Relaxed crystal structures

Hf3Si2 (P4/mbm), relaxed in revTPSS:
{"group": "P4/mbm", "cell": {"a": 6.986, "c": 3.607}, "sites": [["Hf", "2a", 0, 0, 0], ["Hf", "4h", 0.1737, 0.6737, 0.5], ["Si", "4g", 0.3763, 0.8763, 0]]}

Zr3Si2 (P4/mbm), relaxed in revTPSS:
{"group": "P4/mbm", "cell": {"a": 7.084, "c": 3.659}, "sites": [["Zr", "2a", 0, 0, 0], ["Zr", "4h", 0.1742, 0.6742, 0.5], ["Si", "4g", 0.3778, 0.8778, 0]]}
